Relaxed surfaces of N8C6Mn3S3 (P-6)

Miller indices refer to the conventional cell with roughly a = 7.1 Å, c = 6.6 Å. A slab's termination, or an adsorbate's site, needn't be the most stable one. Unless it was free, the lattice is the bulk crystal's, which may come from another functional.

A (0001) slab (12 C, 6 Mn, 16 N and 6 S atoms, net moment 10 μB), relaxed in r2SCAN+rVV10 with the first 20 atoms held:
40
Lattice="7.0475 0 0 -3.521 6.1017 0 0 0 24.3673" pbc="T T F"
N 2.313 0.027 10.502
N 4.711 0.026 10.502
N 7.035 0.012 10.502
C 1.182 0.696 10.502
C 5.845 0.704 10.502
N 1.162 2.017 10.502
N 5.86 2.019 10.502
C -0.019 2.626 10.502
N -0.01 4.08 10.502
N 2.364 4.092 10.502
N 4.665 4.095 10.502
C 3.509 4.738 10.502
C -1.265 4.813 10.502
C 1.253 4.8 10.502
Mn 4.647 0.046 13.865
S -1.064 1.962 13.865
Mn 1.309 2.038 13.865
Mn 4.704 3.934 13.865
S 2.354 4.145 13.865
S -1.198 6.012 13.865
S 3.506 2.076 7.076
S 0.004 4.098 7.185
Mn 2.357 0.048 7.284
S 7.029 0.017 7.284
Mn 5.839 2.074 7.278
Mn 2.342 4.073 7.282
N 1.515 1.882 16.656
C 1.647 0.57 16.932
N -0.72 6.016 16.914
N -1.871 3.958 17.092
C -0.761 4.694 17.11
C 0.476 2.489 17.243
C 4.016 4.592 17.225
N 0.49 3.973 17.253
N 2.858 3.953 17.308
N -3.031 5.983 17.263
C 1.755 4.681 17.411
C 6.377 0.568 17.606
N 1.715 5.99 17.707
N -0.557 1.888 17.822
